Relaxed structures: Fm-3m Co2MnSi(110) on Pm-3m KTaO3(110)

1 cell of Co2MnSi(110) on 1 of KTaO3(110), with [1-10] along [001]; the film is strained by +1.1% and +1.1% in the plane and −1.1% along its normal. The learned potential PET-MAD placed the film on the substrate, for up to three pairs of terminations. DFT then relaxed up to 6 Å on each side of the interface, with the rest of the substrate held and the rest of the film rigid, and the same atoms of each slab alone.

The interface (12 Co, 7 K, 6 Mn, 21 O, 6 Si and 7 Ta atoms), relaxed in r2SCAN+rVV10:
59
Lattice="3.982 0 0 0 5.6315 0 0 0 44.8" pbc="T T F"
O 1.993 3.974 6.789
K 3.981 5.551 7.555
O 0 2.581 8.144
Ta 1.983 2.902 8.224
O 1.992 1.135 9.339
O 1.988 4.091 9.626
Ta 1.99 0.048 10.912
O 0 5.622 10.95
K 3.981 2.818 10.966
O 1.991 1.408 12.327
O 1.991 4.224 12.327
K 0 0 13.735
O 0 2.816 13.735
Ta 1.991 2.816 13.735
O 1.991 1.408 15.143
O 1.991 4.224 15.143
O 0 0 16.551
Ta 1.991 0 16.551
K 0 2.816 16.551
O 1.991 1.408 17.959
O 1.991 4.224 17.959
K 0 0 19.366
O 0 2.816 19.366
Ta 1.991 2.816 19.366
O 1.99 1.403 20.828
O 1.992 4.204 20.776
Ta 1.98 0.008 22.174
K 3.978 2.784 22.152
O 0.001 5.581 22.196
O 1.99 4.059 23.507
O 1.992 1.166 23.75
Ta 1.986 2.85 24.897
O 0 2.615 24.983
K 3.98 5.559 25.257
O 1.991 4.058 26.297
Mn 1.97 3.992 28.2
Co 3.96 2.491 28.337
Co 3.96 5.465 28.418
Si 1.968 1.167 28.455
Mn 3.959 1.181 30.328
Co 1.969 2.609 30.297
Si 3.96 3.978 30.256
Co 1.969 5.367 30.309
Si 1.966 1.171 32.253
Co 3.957 2.596 32.26
Mn 1.966 3.988 32.264
Co 3.957 5.383 32.259
Mn 3.96 1.172 34.215
Co 1.968 2.58 34.215
Si 3.96 3.988 34.215
Co 1.968 5.396 34.215
Si 1.968 1.172 36.162
Co 3.96 2.58 36.162
Mn 1.968 3.988 36.162
Co 3.96 5.396 36.162
Mn 3.96 1.172 38.11
Co 1.968 2.58 38.11
Si 3.96 3.988 38.11
Co 1.968 5.396 38.11

The slab of Pm-3m KTaO3(110) alone (7 K, 21 O and 7 Ta atoms), relaxed in r2SCAN+rVV10:
35
Lattice="3.982 0 0 0 5.6315 0 0 0 33.6" pbc="T T F"
O 1.993 3.974 7.041
K 3.981 5.551 7.807
O 0 2.581 8.395
Ta 1.983 2.902 8.476
O 1.992 1.135 9.591
O 1.988 4.091 9.878
Ta 1.99 0.048 11.164
K 3.981 2.818 11.218
O 0 5.622 11.201
O 1.991 1.408 12.579
O 1.991 4.224 12.579
K 0 0 13.987
O 0 2.816 13.987
Ta 1.991 2.816 13.987
O 1.991 1.408 15.395
O 1.991 4.224 15.395
O 0 0 16.802
Ta 1.991 0 16.802
K 0 2.816 16.802
O 1.991 1.408 18.21
O 1.991 4.224 18.21
K 0 0 19.618
O 0 2.816 19.618
Ta 1.991 2.816 19.618
O 1.992 4.198 21.002
O 1.992 1.41 21.077
Ta 1.981 0.014 22.443
K 3.98 2.786 22.378
O 0.001 5.584 22.401
O 1.992 4.035 23.699
O 1.993 1.065 24.037
Ta 1.989 2.855 25.109
O 0.001 2.527 25.189
K 0 5.495 25.805
O 1.992 3.912 26.552

The strained slab of Fm-3m Co2MnSi(110) alone (12 Co, 6 Mn and 6 Si atoms), relaxed in r2SCAN+rVV10:
24
Lattice="3.982 0 0 0 5.6315 0 0 0 23.04" pbc="T T F"
Co 3.966 2.473 6.638
Mn 1.975 3.959 6.554
Co 3.966 5.446 6.638
Si 1.975 1.143 6.71
Si 3.966 3.959 8.531
Mn 3.966 1.143 8.597
Co 1.975 2.564 8.593
Co 1.975 5.354 8.593
Si 1.975 1.143 10.533
Co 3.966 2.563 10.537
Mn 1.975 3.959 10.544
Co 3.966 5.355 10.537
Mn 3.966 1.143 12.494
Co 1.975 2.551 12.494
Si 3.966 3.959 12.494
Co 1.975 5.367 12.494
Si 1.975 1.143 14.441
Co 3.966 2.551 14.441
Mn 1.975 3.959 14.441
Co 3.966 5.367 14.441
Mn 3.966 1.143 16.389
Co 1.975 2.551 16.389
Si 3.966 3.959 16.389
Co 1.975 5.367 16.389
